Relaxed structures from a DFT study of interstitial H near the interface of amorphous Al2O3 on amorphous SiO2

They can include metastable forms and reference structures, such as a clean host or a free molecule. Learned potentials proposed many of the starting structures, and made any amorphous part.

A periodic cell (Al52HO148Si35, charge -1), relaxed in r2SCAN:
236
Lattice="11 0 0 0 11 0 0 0 24.3453" pbc="T T T"
Al 2.552 2.856 0.034
Al 2.369 8.383 0.008
Al 5.353 0.947 0.103
O 2.717 6.34 0.077
Si 7.296 7.441 0.095
Si 8.951 5.121 0.198
O 1.087 1.91 0.305
O 4.197 8.623 0.258
O 4.133 2.165 0.496
O 7.676 4.222 0.561
Al 6.041 4.754 0.572
O 2.421 10.253 0.588
Al 0.92 0.184 0.746
Al 10.562 2.805 0.772
O 9.502 1.512 1.112
O 6.292 6.52 1.054
O 8.218 8.335 1.144
Al 9.927 7.669 1.233
O 5.178 0.084 1.647
O 2.599 3.704 1.596
O 9.471 5.957 1.561
Al 3.896 9.891 1.596
O 1.91 8.006 1.697
Al 2.321 6.287 1.84
O 5.502 4.092 2.126
Al 4.111 2.976 2.23
O 10.866 3.485 2.39
Al 8.543 1.279 2.499
O 0.665 10.874 2.52
Al 5.488 6.994 2.6
O 10.543 8.479 2.61
O 5.819 8.656 2.643
Al 7.512 9.106 2.701
O 7.583 10.818 2.7
O 1.125 5.498 2.829
O 3.841 6.357 2.771
Al 10.201 5.078 2.941
Al 1.282 9.167 2.908
O 7.077 2.156 3.041
Al 1.54 3.744 3.067
Al 5.95 0.737 3.162
O 3.097 9.828 3.168
Al 6.86 3.888 3.433
O 4.388 1.753 3.494
O 8.54 4.436 3.653
Al 0.317 0.933 3.899
O 9.598 1.422 3.945
O 3.248 3.92 3.931
O 1.609 2.138 3.957
O 6.019 5.978 3.965
O 8.353 8.384 4.05
Al 4.28 5.295 4.168
O 10.116 6.218 4.277
Al 10.202 7.953 4.345
O 0.965 8.55 4.554
H 5.809 3.751 4.682
Al 3.87 10.31 4.662
O 5.587 10.771 4.65
Al 3.226 2.303 4.897
Al 9.074 5.199 5.346
Al 9.372 2.419 5.41
O 10.757 3.479 5.404
O 0.238 10.955 5.436
O 2.995 0.569 5.562
O 3.545 8.869 5.631
O 4.299 5.765 5.823
Al 7.862 8.255 5.779
Al 6.147 6.069 5.88
O 7.911 6.414 5.905
O 8.28 3.663 6.045
Al 1.869 8.364 6.031
O 7.951 10.083 6.1
Al 6.469 0.063 6.219
O 9.776 8.359 6.184
O 6.085 7.81 6.327
Al 9.678 10.466 6.425
Al 1.588 0.229 6.564
O 6.476 1.701 6.617
O 3.4 3.072 6.556
O 9.483 1.276 6.719
O 1.849 6.851 6.681
O 10.17 5.554 6.762
Al 4.653 8.603 6.942
Al 10.961 4.052 7.033
Al 6.991 3.231 7.132
O 6.016 4.705 7.115
Al 4.22 4.62 7.253
O 5.534 10.084 7.29
O 1.672 9.649 7.372
O 1.241 1.521 7.694
Al 9.78 6.972 7.686
O 1.504 4.306 7.764
Al 2.486 2.86 8.231
Al 1.784 6.011 8.159
O 10.075 10.533 8.18
Al 10.473 1.38 8.311
O 10.081 3.177 8.361
O 3.561 5.844 8.477
O 8.681 8.177 8.54
O 3.955 8.814 8.589
O 0.238 6.934 8.714
O 8.567 5.74 8.766
O 7.298 3.304 8.948
O 4.226 3.491 8.885
Al 2.366 9.442 9.019
Al 5.656 9.67 9.025
Al 8.882 9.774 9.219
Al 8.903 4.096 9.322
O 7.271 10.454 9.342
Al 7.671 7.065 9.447
O 6.158 7.982 9.707
O 5.002 0.172 9.75
Al 5.752 3.656 9.795
O 1.873 2.79 9.942
O 2.368 10.902 10.006
O 10.777 1.1 10.172
Al 3.697 5.412 10.235
O 1.728 5.549 10.207
O 1.859 8.264 10.348
Al 0.595 6.956 10.414
Al 6.616 0.7 10.537
O 5.551 5.284 10.456
Al 1.527 1.299 10.805
O 9.476 9.925 10.83
O 9.691 4.234 10.893
O 8.239 1.281 10.963
O 5.854 2.443 11.118
Al 3.964 10.877 11.124
Si 9.604 0.47 11.203
O 7.739 6.808 11.192
O 3.975 6.934 11.21
Al 1.459 4.002 11.266
Al 5.826 7.01 11.287
O 10.295 7.373 11.399
O 3.259 4.195 11.705
Si 2.889 8.055 11.665
O 3.623 9.401 11.957
O 5.773 10.942 11.971
O 3.057 1.071 12.059
O 0.892 2.422 12.198
Si 8.979 7.131 12.247
O 7.517 4.024 12.271
Si 9.095 4.338 12.398
Si 6.365 2.994 12.61
O 0.839 5.019 12.587
O 10.153 0.662 12.717
O 1.94 7.423 12.798
O 5.961 7.779 12.874
O 9.163 5.779 13.114
O 8.514 8.319 13.229
Si 10.735 2.055 13.314
Si 3.636 4.052 13.304
O 9.677 3.238 13.403
O 5.236 3.885 13.361
Si 6.024 0.281 13.53
O 6.789 1.728 13.536
Si 1.582 6.022 13.577
Si 3.171 1.146 13.692
Si 7.019 8.454 13.877
O 3.025 2.725 14.033
O 3.005 5.342 14.061
O 4.577 0.548 14.205
O 6.791 10.052 14.206
O 2.037 0.217 14.366
O 0.632 6.421 14.799
O 0.117 1.798 14.86
O 7.048 7.744 15.329
Si 1.008 0.642 15.546
O 0.142 10.417 16.104
Si 10.966 6.513 16.247
O 9.765 5.45 16.486
O 10.365 7.996 16.494
O 1.878 1.253 16.743
Si 6.849 7.81 16.92
O 5.394 7.167 17.222
O 1.113 6.206 17.329
Si 10.675 9.382 17.258
O 7.032 9.385 17.403
O 8.138 1.162 17.627
O 1.604 3.635 17.694
O 7.808 6.735 17.662
Si 8.843 5.511 17.827
O 3.133 8.118 17.797
O 8.205 4 17.992
Si 1.844 2.102 18.098
O 9.416 9.951 18.072
Si 7.936 10.569 18.126
O 3.405 5.523 18.241
Si 4.184 6.96 18.239
Si 1.829 5.126 18.273
O 0.77 9.127 18.401
Si 8.023 2.501 18.615
O 3.262 1.954 18.868
Si 2.275 8.938 18.884
O 2.942 10.38 19.043
O 0.728 1.447 19.103
O 9.763 6.006 19.075
O 6.535 2.299 19.252
O 7.289 10.778 19.608
O 1.123 5.133 19.738
O 4.687 7.178 19.774
Si 3.374 0.68 19.872
O 9.077 2.378 19.864
Si 6.372 0.989 20.215
O 4.865 0.482 20.337
O 2.348 8.101 20.269
Si 10.698 5.636 20.354
Si 0.768 1.205 20.728
Si 3.667 7.493 21.009
O 2.327 0.909 21.104
O 9.745 4.596 21.146
Si 9.686 3.01 21.248
O 10.799 0.046 21.267
O 0.232 2.551 21.424
O 0.073 6.71 21.465
O 6.742 1.422 21.69
O 3.371 6.17 21.863
O 4.384 8.594 21.938
O 9.95 8.832 22.182
O 8.846 2.558 22.543
Si 0.131 7.812 22.635
Si 10.064 10.386 22.574
O 1.619 8.416 22.806
O 8.576 10.965 22.794
Si 7.797 1.373 22.904
O 2.526 4 23.118
Si 3.381 5.349 23.259
Si 5.071 9.127 23.274
O 5.092 10.704 23.288
O 6.518 8.398 23.442
O 4.893 4.956 23.682
O 8.271 6.385 23.687
O 10.873 10.478 23.947
O 10.194 4.215 24.138
O 10.789 7.347 24.146
O 6.933 1.585 24.233

A periodic cell (Al52HO148Si35, charge -1), relaxed in r2SCAN:
236
Lattice="11 0 0 0 11 0 0 0 24.3453" pbc="T T T"
Al 5.175 1.195 0.037
Al 2.343 8.144 0.117
O 2.85 6.245 0.22
Si 7.034 7.232 0.236
O 1.174 1.877 0.282
Si 8.818 5.008 0.447
O 4.101 8.693 0.369
Al 0.674 0.182 0.726
Al 5.817 4.457 0.729
O 2.08 10.037 0.686
Al 10.7 2.791 0.831
H 2.551 3.924 0.914
O 5.005 2.82 0.963
O 9.682 1.431 1.186
O 7.589 4.234 1.249
O 6.039 6.379 1.189
Al 9.745 7.679 1.196
O 7.997 8.183 1.227
Al 3.675 10.077 1.486
O 9.547 5.928 1.626
O 4.907 0.3 1.67
O 1.793 7.729 1.765
O 2.746 4.126 1.858
Al 2.401 6.071 2.052
Al 8.514 1.205 2.443
O 0.039 3.586 2.381
Al 4.216 3.286 2.486
O 10.453 8.532 2.497
O 0.553 10.822 2.497
O 5.447 4.538 2.585
O 7.406 10.817 2.59
Al 1.25 9.127 2.736
Al 7.314 9.049 2.765
Al 10.351 5.167 3.021
Al 5.502 6.52 2.953
O 5.816 8.251 3.039
Al 5.866 0.898 3.102
O 7.125 2.256 3.086
Al 7.205 4.099 3.12
O 3.03 9.838 3.112
O 1.18 5.517 3.337
O 3.7 6.396 3.268
O 4.459 2.053 3.705
Al 1.264 3.649 3.714
O 8.9 4.167 3.791
Al 0.314 0.809 3.89
O 9.608 1.359 3.88
O 1.669 1.921 3.983
O 8.35 8.571 4.091
O 6.744 5.665 4.189
O 9.88 6.393 4.192
Al 10.131 8.117 4.257
O 0.927 8.556 4.431
O 2.861 3.999 4.469
Al 3.865 10.245 4.584
O 5.541 10.852 4.573
Al 3.011 5.75 4.797
Al 3.24 2.268 5.042
Al 9.399 2.625 5.117
O 0.015 3.478 5.201
Al 8.975 5.383 5.324
O 0.263 10.897 5.433
O 3.056 0.487 5.608
O 3.516 8.812 5.575
O 4.436 5.696 5.821
Al 7.876 8.388 5.804
Al 6.24 6.05 5.892
Al 1.814 8.345 5.896
Al 6.434 0.15 6.138
O 8.453 3.8 6.119
O 1.998 6.615 6.119
O 9.826 8.484 6.126
O 7.937 10.202 6.11
O 6.088 7.833 6.186
O 8.066 6.601 6.266
Al 9.66 10.627 6.328
O 9.584 1.468 6.53
O 6.543 1.791 6.541
Al 1.611 0.154 6.552
O 10.32 5.582 6.581
O 3.571 2.948 6.726
Al 10.958 4.023 6.895
Al 4.684 8.624 6.852
O 6.14 4.682 7.123
Al 7.164 3.241 7.153
O 5.536 10.119 7.203
Al 4.358 4.573 7.279
O 1.657 9.519 7.322
Al 9.737 6.984 7.49
O 1.278 1.492 7.638
O 1.536 4.268 7.586
Al 1.819 5.983 7.825
O 10.024 10.671 8.08
Al 10.503 1.44 8.218
Al 2.486 2.842 8.204
O 10.166 3.227 8.307
O 3.526 5.905 8.321
O 0.413 6.998 8.4
O 8.765 8.209 8.483
O 3.988 8.813 8.504
O 8.751 5.767 8.752
Al 5.685 9.684 8.943
O 7.409 3.331 8.961
O 4.263 3.678 8.994
Al 2.398 9.41 8.974
Al 8.906 9.818 9.129
Al 9.018 4.122 9.315
O 7.288 10.473 9.27
Al 7.768 7.084 9.384
O 6.223 7.987 9.591
O 5.022 0.179 9.685
Al 5.862 3.709 9.81
O 1.908 2.776 9.892
O 2.385 10.889 9.929
O 10.804 1.125 10.102
Al 3.715 5.35 10.097
O 1.709 5.488 10.121
Al 0.627 6.918 10.169
O 1.864 8.235 10.265
O 5.625 5.338 10.391
Al 6.639 0.7 10.484
O 9.53 9.93 10.732
Al 1.548 1.283 10.756
O 8.264 1.267 10.91
O 9.795 4.181 10.879
Si 9.641 0.473 11.128
O 5.907 2.452 11.079
O 7.775 6.799 11.116
O 3.982 6.901 11.076
Al 3.991 10.859 11.064
Al 1.479 4.003 11.229
Al 5.845 7.022 11.173
O 10.317 7.299 11.186
Si 2.903 8.006 11.577
O 3.291 4.191 11.65
O 3.654 9.355 11.834
O 5.79 10.946 11.908
O 3.071 1.026 12.014
Si 9.042 7.112 12.133
O 0.927 2.399 12.155
O 7.588 4.012 12.222
Si 9.171 4.318 12.371
O 10.185 0.643 12.646
Si 6.422 2.995 12.575
O 0.884 4.984 12.579
O 5.988 7.808 12.747
O 1.99 7.408 12.75
O 9.245 5.782 13.03
O 8.559 8.277 13.146
Si 3.679 4.054 13.243
Si 10.772 2.022 13.273
O 5.287 3.894 13.301
O 9.725 3.217 13.388
Si 6.07 0.272 13.467
O 6.834 1.719 13.487
Si 1.627 6.014 13.537
Si 3.215 1.131 13.648
Si 7.049 8.437 13.775
O 3.084 2.714 13.967
O 3.056 5.337 14.017
O 4.625 0.529 14.148
O 6.865 10.043 14.104
O 2.1 0.21 14.36
O 0.127 1.727 14.815
O 0.672 6.431 14.752
O 6.958 7.728 15.229
Si 1.056 0.621 15.532
O 0.259 10.37 16.127
Si 10.97 6.528 16.184
O 9.8 5.427 16.421
O 10.32 7.998 16.406
O 1.883 1.309 16.715
Si 6.828 7.825 16.832
Si 10.675 9.339 17.234
O 1.123 6.292 17.282
O 5.378 7.271 17.291
O 7.069 9.4 17.27
O 8.113 1.173 17.533
O 7.787 6.711 17.506
O 1.749 3.745 17.574
Si 8.829 5.507 17.73
O 8.179 3.999 17.917
Si 1.887 2.217 18.028
O 3.197 8.324 17.962
O 9.425 9.988 18.001
Si 7.934 10.582 18.03
Si 1.834 5.218 18.234
O 3.385 5.68 18.295
Si 4.194 7.098 18.349
O 0.687 8.96 18.418
Si 7.97 2.497 18.535
O 3.288 1.964 18.8
O 9.721 6.057 18.976
Si 2.16 8.952 19.026
O 0.725 1.724 19.066
O 6.473 2.269 19.151
O 2.544 10.48 19.306
O 7.248 10.764 19.497
O 1.041 5.116 19.654
O 9.007 2.358 19.794
Si 3.293 0.764 19.892
O 4.666 7.22 19.904
Si 6.293 0.944 20.101
O 4.793 0.374 20.18
Si 10.617 5.647 20.271
O 2.274 8.037 20.357
Si 0.728 1.39 20.665
O 9.601 4.626 21.005
O 10.876 0.101 21.066
O 2.313 1.268 21.129
Si 3.597 7.453 21.128
Si 9.524 3.053 21.186
O -0.001 6.656 21.432
O 0.068 2.612 21.472
O 6.573 1.367 21.597
O 3.313 6.084 21.942
O 10.037 8.891 21.927
O 4.229 8.588 22.079
Si 10.072 10.44 22.341
O 8.603 2.649 22.427
O 8.577 0.027 22.493
Si 0.03 7.787 22.584
Si 7.682 1.346 22.767
O 1.549 8.186 22.934
Si 3.463 5.27 23.349
O 2.582 3.906 23.438
Si 5.024 9.097 23.38
O 5.224 10.647 23.441
O 6.367 8.177 23.492
Al 2.726 2.155 23.635
O 5.016 4.95 23.614
O 10.808 10.575 23.737
O 8.003 6.101 23.889
O 10.409 7.398 24.016
O 6.929 1.52 24.154
O 9.944 4.054 24.234

A periodic cell (Al52HO148Si35, net moment 1 μB), relaxed in r2SCAN:
236
Lattice="11 0 0 0 11 0 0 0 24.3453" pbc="T T T"
Al 2.589 2.85 0.046
O 2.756 6.319 0.047
Al 5.365 0.94 0.117
Si 7.269 7.389 0.113
O 1.134 1.895 0.337
Si 9 5.111 0.301
O 4.224 8.582 0.284
O 4.14 2.139 0.534
Al 6.031 4.769 0.507
O 2.494 10.246 0.586
Al 0.996 0.166 0.766
Al 10.61 2.759 0.806
O 7.714 4.262 0.946
O 9.515 1.498 1.124
O 6.238 6.496 1.072
O 8.209 8.269 1.145
Al 9.964 7.705 1.215
O 2.648 3.734 1.598
O 9.579 5.978 1.587
O 1.813 7.982 1.623
Al 3.957 9.854 1.61
O 5.219 0.068 1.665
Al 2.303 6.281 1.781
O 5.547 4.062 2.056
Al 4.15 2.995 2.258
O 10.933 3.482 2.39
Al 8.627 1.141 2.516
O 0.724 10.861 2.533
Al 5.459 6.938 2.638
O 10.524 8.507 2.623
Al 7.259 3.824 2.72
O 5.821 8.598 2.664
Al 7.514 9.034 2.722
O 7.611 10.743 2.731
O 3.77 6.428 2.776
O 7.159 2.098 2.947
O 1.181 5.491 2.863
Al 1.292 9.136 2.908
Al 10.317 5.093 2.969
Al 1.596 3.724 3.071
Al 5.984 0.71 3.171
O 3.124 9.753 3.161
O 4.482 1.793 3.529
O 8.643 4.423 3.584
Al 0.383 0.908 3.924
O 9.655 1.381 3.945
O 1.678 2.121 3.939
O 3.311 3.93 3.943
O 5.868 5.877 4.016
O 8.351 8.321 4.061
Al 4.066 5.46 4.246
O 10.152 6.206 4.303
Al 10.207 7.941 4.362
O 0.982 8.513 4.551
O 5.592 10.726 4.633
H 6.082 3.37 4.73
Al 3.882 10.241 4.67
Al 3.266 2.273 4.913
Al 9.068 5.177 5.33
Al 9.409 2.385 5.409
O 10.802 3.434 5.405
O 0.27 10.929 5.446
O 3.014 0.527 5.545
O 3.545 8.811 5.642
Al 7.867 8.218 5.797
O 4.227 5.813 5.907
Al 6.121 6.048 5.862
O 7.886 6.374 5.856
O 8.292 3.628 5.988
Al 1.858 8.334 6.054
O 7.959 10.052 6.091
Al 6.474 0.021 6.208
O 9.783 8.34 6.183
O 6.091 7.782 6.341
Al 9.689 10.434 6.433
O 6.481 1.685 6.516
O 3.398 3.048 6.544
Al 1.616 0.201 6.58
O 9.488 1.244 6.717
O 1.808 6.818 6.697
O 10.148 5.516 6.761
Al 10.975 4.031 7.034
O 5.991 4.615 6.984
Al 4.654 8.565 6.964
Al 7.019 3.188 7.105
Al 4.208 4.586 7.276
O 5.524 10.066 7.281
O 1.685 9.624 7.383
O 1.255 1.497 7.697
Al 9.787 6.929 7.713
O 1.516 4.28 7.769
Al 2.492 2.829 8.246
Al 1.787 5.984 8.189
O 10.084 10.508 8.183
Al 10.484 1.354 8.32
O 10.077 3.153 8.348
O 3.567 5.812 8.501
O 8.682 8.158 8.528
O 3.958 8.797 8.6
O 0.233 6.891 8.736
O 4.248 3.441 8.849
O 8.551 5.722 8.754
O 7.289 3.297 8.912
Al 2.374 9.433 9.039
Al 5.656 9.663 9.027
Al 8.881 9.756 9.219
Al 8.903 4.079 9.316
O 7.272 10.449 9.324
Al 7.671 7.054 9.447
O 6.161 7.974 9.697
O 5.003 0.162 9.754
Al 5.749 3.637 9.792
O 1.884 2.773 9.953
O 2.377 10.897 10.014
O 10.786 1.083 10.171
O 1.737 5.535 10.211
Al 3.694 5.417 10.267
O 1.864 8.25 10.347
O 5.547 5.271 10.441
Al 0.602 6.939 10.437
Al 6.619 0.691 10.538
Al 1.531 1.284 10.826
O 9.466 9.916 10.829
O 8.244 1.28 10.939
O 9.696 4.228 10.879
O 5.855 2.436 11.113
Al 3.974 10.878 11.143
Si 9.603 0.461 11.199
O 7.737 6.796 11.188
O 3.983 6.933 11.223
Al 1.462 3.986 11.274
Al 5.832 7.011 11.285
O 10.287 7.371 11.389
O 3.262 4.191 11.71
Si 2.891 8.053 11.673
O 3.623 9.397 11.964
O 5.775 10.947 11.975
O 3.048 1.054 12.086
O 0.889 2.413 12.205
O 7.518 4.026 12.238
Si 8.978 7.126 12.245
Si 9.097 4.333 12.386
Si 6.368 3.003 12.603
O 0.831 5.015 12.576
O 10.147 0.652 12.712
O 1.924 7.415 12.784
O 5.965 7.807 12.852
O 9.162 5.772 13.106
O 8.52 8.323 13.214
Si 10.725 2.045 13.316
Si 3.64 4.06 13.313
O 9.667 3.229 13.39
O 5.242 3.899 13.354
Si 6.038 0.294 13.534
O 6.802 1.74 13.527
Si 1.565 6.02 13.572
Si 3.18 1.153 13.721
Si 7.027 8.47 13.858
O 3.035 2.735 14.043
O 2.992 5.348 14.059
O 4.596 0.561 14.214
O 6.815 10.067 14.197
O 2.065 0.242 14.44
O 0.595 6.431 14.771
O 0.097 1.785 14.861
O 7.043 7.746 15.299
Si 0.991 0.654 15.584
O 0.158 10.393 16.106
Si 10.912 6.533 16.211
O 9.726 5.452 16.449
O 10.282 8.006 16.453
O 1.77 1.289 16.826
Si 6.832 7.846 16.883
O 5.354 7.267 17.187
Si 10.641 9.366 17.243
O 1.076 6.276 17.29
O 7.034 9.421 17.35
O 8.11 1.195 17.626
O 7.752 6.743 17.631
O 1.65 3.724 17.667
Si 8.792 5.524 17.78
O 3.162 8.31 17.862
O 8.143 4.02 17.974
Si 1.826 2.202 18.135
O 9.407 9.991 18.055
Si 7.924 10.594 18.095
Si 1.82 5.223 18.239
O 3.378 5.67 18.225
Si 4.173 7.094 18.235
O 0.699 9.038 18.404
Si 7.979 2.528 18.614
O 3.268 2.001 18.851
O 9.726 6.031 19.011
Si 2.192 8.997 18.951
O 0.72 1.684 19.229
O 2.652 10.497 19.236
O 6.505 2.296 19.279
O 7.271 10.767 19.58
O 1.11 5.213 19.705
O 4.705 7.251 19.773
Si 3.321 0.781 19.92
O 9.043 2.445 19.863
Si 6.328 0.949 20.186
O 4.821 0.422 20.259
Si 10.674 5.722 20.284
O 2.327 8.097 20.294
Si 0.786 1.347 20.832
Si 3.661 7.498 20.995
O 9.768 4.689 21.124
O 2.377 1.2 21.195
O 0.005 0.03 21.325
Si 9.575 3.12 21.251
O 10.997 6.859 21.349
O 0.044 2.539 21.625
O 6.656 1.298 21.696
O 3.367 6.151 21.822
O 4.334 8.579 21.988
O 9.883 8.94 22.222
O 8.537 2.858 22.461
Si 0.047 7.862 22.596
Si 10.144 10.481 22.603
O 8.743 0.251 22.781
O 1.542 8.419 22.843
Si 7.74 1.503 22.857
O 2.549 3.978 23.118
Si 3.397 5.334 23.211
Si 5.087 9.09 23.291
O 5.143 10.662 23.336
O 6.527 8.332 23.425
O 4.934 4.94 23.589
O 8.142 6.205 23.75
O 10.627 7.28 24.049
O 10.899 10.46 24.019
O 6.894 1.693 24.21
O 10.138 4.133 24.169
Al 2.391 8.413 24.327

A periodic cell (Al52HO148Si35, charge +1), relaxed in r2SCAN:
236
Lattice="11 0 0 0 11 0 0 0 24.3453" pbc="T T T"
Al 5.409 0.99 0.003
O 1.004 1.967 0.041
O 4.01 2.075 0.16
Si 7.014 7.39 0.219
O 3.861 8.888 0.218
Si 8.801 5.15 0.334
O 2.921 5.803 0.392
Al 5.922 4.769 0.522
Al 10.616 2.896 0.723
O 2.306 10.742 0.665
Al 0.578 0.45 0.975
H 2.631 4.331 1.127
O 7.583 4.336 1.085
O 5.963 6.491 1.139
Al 9.817 7.742 1.143
O 8.046 8.284 1.158
O 9.854 1.392 1.29
O 9.482 6.025 1.55
O 1.752 8.18 1.478
O 5.115 0.303 1.65
Al 3.751 10.149 1.553
O 2.567 3.54 1.726
Al 4.103 2.727 1.929
O 5.358 3.923 1.928
Al 2.324 6.541 1.861
O 10.893 3.591 2.313
Al 8.606 1.229 2.549
O 10.476 8.489 2.543
O 7.528 10.83 2.65
O 0.56 10.861 2.653
O 1.157 5.594 2.773
O 5.79 8.485 2.83
Al 7.411 9.085 2.755
Al 7.081 4.087 2.926
Al 10.266 5.178 2.902
Al 5.361 6.811 2.869
Al 1.203 9.207 2.871
O 7.147 2.248 2.989
O 3.051 9.868 3.128
Al 5.949 0.885 3.196
Al 1.481 3.745 3.158
O 3.597 6.584 3.163
O 4.367 1.966 3.519
O 8.709 4.415 3.614
O 1.639 2.045 3.821
O 6.262 5.574 3.825
Al 0.313 0.93 4.036
O 9.569 1.34 4.014
O 8.359 8.375 4.029
O 10.171 6.245 4.274
Al 10.165 7.975 4.293
O 2.686 4.142 4.405
O 0.95 8.533 4.481
Al 3.852 10.311 4.634
O 5.558 10.834 4.6
Al 3 5.816 4.751
Al 3.136 2.385 4.918
Al 9.098 5.178 5.287
O 10.875 3.192 5.435
O 2.966 0.56 5.538
Al 9.365 2.32 5.476
O 0.243 10.9 5.51
O 3.54 8.835 5.58
Al 6.182 5.936 5.687
Al 7.86 8.206 5.746
O 4.379 5.727 5.777
O 7.955 6.373 5.906
O 8.36 3.647 6.02
Al 1.854 8.354 5.951
O 1.974 6.615 6.103
O 6.074 7.74 6.08
O 9.814 8.315 6.144
O 7.974 10.026 6.06
Al 6.509 0.028 6.166
O 6.567 1.681 6.488
Al 9.686 10.393 6.472
Al 1.618 0.162 6.602
O 3.509 2.975 6.622
O 10.276 5.456 6.664
O 9.443 1.191 6.798
Al 4.718 8.54 6.855
Al 10.976 3.911 7.007
O 6.077 4.595 6.956
Al 7.085 3.172 7.113
Al 4.319 4.551 7.22
O 5.602 10.01 7.218
O 1.692 9.519 7.34
Al 9.82 6.89 7.585
O 1.273 1.456 7.714
O 1.544 4.236 7.656
Al 1.839 5.948 7.819
Al 2.518 2.812 8.236
O 10.145 10.443 8.207
O 3.543 5.868 8.302
Al 10.509 1.295 8.356
O 10.124 3.099 8.36
O 0.452 6.954 8.421
O 8.774 8.108 8.499
O 3.995 8.765 8.49
O 8.702 5.676 8.695
O 7.336 3.282 8.915
O 4.237 3.588 8.923
Al 2.433 9.4 9.004
Al 5.712 9.615 8.967
Al 8.965 4.032 9.319
Al 8.947 9.688 9.253
O 7.331 10.38 9.315
Al 7.739 6.983 9.362
O 6.214 7.903 9.553
O 5.058 0.12 9.696
Al 5.806 3.629 9.803
O 1.917 2.736 9.93
O 2.431 10.88 9.953
Al 3.697 5.334 10.102
O 1.745 5.458 10.139
O 10.827 1.033 10.194
Al 0.669 6.883 10.204
O 5.593 5.274 10.35
O 1.881 8.217 10.271
Al 6.669 0.64 10.505
Al 1.577 1.25 10.819
O 8.287 1.226 10.938
O 9.768 4.147 10.867
O 9.517 9.872 10.867
O 5.901 2.405 11.09
O 7.764 6.723 11.093
O 3.987 6.869 11.071
O 10.298 7.251 11.133
Al 4.023 10.841 11.097
Si 9.649 0.421 11.234
Al 5.84 6.962 11.152
Al 1.497 3.97 11.259
Si 2.925 7.986 11.583
O 3.305 4.161 11.667
O 3.685 9.323 11.836
O 5.794 10.926 11.93
O 3.057 0.956 12.091
Si 9.037 7.066 12.103
O 0.942 2.388 12.195
O 7.583 3.98 12.214
Si 9.164 4.287 12.368
Si 6.422 2.966 12.584
O 0.883 4.978 12.584
O 10.197 0.64 12.746
O 1.992 7.39 12.738
O 5.984 7.799 12.687
O 9.251 5.754 13.017
O 8.559 8.241 13.1
Si 10.799 2.037 13.33
O 5.3 3.882 13.31
Si 3.693 4.04 13.263
O 9.724 3.209 13.406
Si 6.089 0.245 13.489
O 6.846 1.696 13.501
Si 1.626 6.009 13.544
Si 3.24 1.111 13.722
Si 7.05 8.402 13.72
O 3.117 2.701 14.003
O 3.049 5.321 14.029
O 6.885 10 14.094
O 4.656 0.498 14.191
O 2.157 0.245 14.547
O 0.675 6.485 14.748
O 0.213 1.829 14.88
O 6.942 7.628 15.141
Si 1.064 0.697 15.651
Si 10.975 6.558 16.181
O 0.153 10.479 16.157
O 9.764 5.484 16.348
O 10.417 8.042 16.542
Si 6.822 7.811 16.729
O 1.816 1.288 16.957
O 7.15 9.394 17.048
O 5.353 7.374 17.244
O 1.108 6.224 17.269
Si 10.692 9.438 17.304
O 7.732 6.696 17.471
O 8.106 1.177 17.567
Si 8.784 5.496 17.645
O 1.787 3.711 17.844
O 8.129 3.988 17.849
Si 7.889 10.549 17.932
O 3.266 8.531 18.047
O 9.394 9.989 18.093
Si 1.934 2.181 18.271
Si 1.865 5.265 18.289
O 3.387 5.8 18.259
Si 4.201 7.215 18.329
Si 8.045 2.513 18.546
O 0.793 9.3 18.48
O 9.688 5.99 18.904
O 3.345 1.961 19.056
Si 2.229 9.106 19.142
O 6.956 10.617 19.266
O 0.878 1.629 19.414
O 6.688 2.25 19.434
O 9.236 2.508 19.681
O 1.094 5.303 19.728
O 2.725 10.511 19.802
O 4.686 7.239 19.894
Si 6.449 0.83 20.2
Si 10.615 5.785 20.203
Si 3.411 0.881 20.254
O 2.248 7.998 20.323
O 4.915 0.721 20.682
Si 0.823 1.416 21.009
Si 9.544 3.183 21.132
O 9.765 4.747 21.091
Si 3.598 7.501 21.082
O 10.796 7.011 21.204
O 0.272 0.033 21.588
O 7.237 0.657 21.577
O 2.441 1.464 21.586
O 10.96 2.578 21.676
O 4.196 8.732 21.936
O 3.323 6.26 22.057
O 8.361 2.892 22.187
O 9.797 9.073 22.255
Si 10.901 7.877 22.536
Si 7.895 1.467 22.786
O 1.414 8.404 22.81
Si 10.292 10.494 22.774
O 2.537 3.929 22.97
O 9.188 0.578 23.158
Si 3.442 5.217 23.282
Si 4.884 9.166 23.294
O 5.126 10.725 23.269
Al 2.527 2.324 23.511
O 5.001 4.792 23.452
O 6.25 8.322 23.539
O 7.892 6.224 23.815
O 10.433 7.268 23.955
O 6.941 1.706 24.056
O 9.856 4.119 24.108
O 0.068 10.181 24.197
Al 1.909 9.121 24.284
